Relaxed surfaces of LiSi3GeAs4 (Pbam)

Miller indices refer to the conventional cell with roughly a = 7.6 Å, b = 29.1 Å, c = 3.7 Å. A slab's termination, or an adsorbate's site, needn't be the most stable one. Unless it was free, the lattice is the bulk crystal's, which may come from another functional.

A (210) slab (48 As, 12 Ge, 12 Li and 36 Si atoms), relaxed in r2SCAN+rVV10 with the first 56 atoms held:
108
Lattice="3.6948 0 0 0 58.8693 0 0 0 28.3818" pbc="T T F"
As 1.847 47.22 11.415
Si 0 18.952 11.682
As 0 44.07 11.757
Si 0 4.266 11.93
Li 1.847 24.633 11.863
Si 1.847 15.832 11.989
As 0 10.4 12.099
Li 1.847 51.113 12.247
As 1.847 5.687 12.341
Si 0 12.717 12.331
Si 1.847 1.172 12.431
Ge 1.847 53.747 12.369
As 1.847 32.641 12.486
As 0 35.988 12.599
Ge 1.847 22.118 12.655
Si 0 56.943 12.897
As 0 29.51 12.961
As 0 2.371 13.351
Si 0 33.807 13.416
Ge 1.847 9.763 13.658
As 0 54.762 13.714
As 1.847 58.108 13.826
Si 1.847 30.709 13.881
Ge 1.847 37.003 13.943
Si 0 19.163 13.982
As 1.847 26.194 13.971
Li 1.847 39.637 14.065
As 0 21.481 14.214
Si 1.847 16.049 14.323
Li 1.847 7.247 14.449
Si 0 27.614 14.383
Si 0 12.929 14.63
As 0 46.68 14.556
As 1.847 50.143 14.684
As 1.847 43.53 14.897
As 1.847 18.274 15.178
As 1.847 11.661 15.391
Si 0 48.875 15.445
As 0 15.125 15.519
Li 1.847 54.557 15.626
Si 0 34.19 15.693
Si 1.847 45.755 15.752
As 0 40.324 15.862
Li 1.847 22.167 16.01
Ge 1.847 24.802 16.132
As 1.847 35.61 16.104
Si 0 42.641 16.094
As 1.847 3.696 16.249
Si 1.847 31.096 16.194
As 0 7.043 16.362
Ge 1.847 52.042 16.418
As 0 0.564 16.724
Si 0 27.997 16.66
As 0 32.295 17.114
Si 0 4.862 17.179
Ge 1.847 39.686 17.421
As 0 45.686 7.027
As 1.847 49.12 7.092
As 1.847 42.549 7.371
Si 0 47.878 7.918
Si 1.847 44.761 8.22
As 0 39.317 8.264
Si 0 41.623 8.545
Li 1.847 53.428 8.494
As 1.847 2.73 8.718
As 0 6.068 8.738
Ge 1.847 50.931 8.845
As 0 58.48 9.179
Si 0 3.923 9.629
Ge 1.847 38.82 9.817
Si 1.847 0.816 10.109
Ge 1.847 6.952 10.11
Si 0 48.085 10.212
As 1.847 55.195 10.242
As 0 50.408 10.439
Li 1.847 9.422 10.5
Si 1.847 44.994 10.558
Si 0 56.615 10.62
As 0 16.754 10.792
Li 1.847 36.529 10.81
As 1.847 20.231 10.901
Si 0 41.875 10.854
As 1.847 13.615 11.139
As 1.847 40.625 11.643
As 0 25.787 17.465
Si 1.847 1.762 17.647
Li 1.847 10.429 17.581
As 1.847 29.173 17.582
Si 0 49.044 17.75
As 1.847 56.141 17.727
Ge 1.847 7.942 17.775
Li 1.847 37.254 17.966
As 0 51.365 17.973
Si 1.847 45.92 18.095
Si 0 57.547 18.172
Si 0 42.775 18.393
As 1.847 48.149 18.95
As 1.847 41.514 19.203
As 0 44.983 19.286
Si 0 5.245 19.451
Li 1.847 52.38 19.507
As 1.847 6.66 19.934
Si 1.847 2.141 19.964
Ge 1.847 54.858 19.962
Si 0 57.903 20.468
As 0 3.355 20.868
As 0 55.753 21.336
As 1.847 0.235 21.365
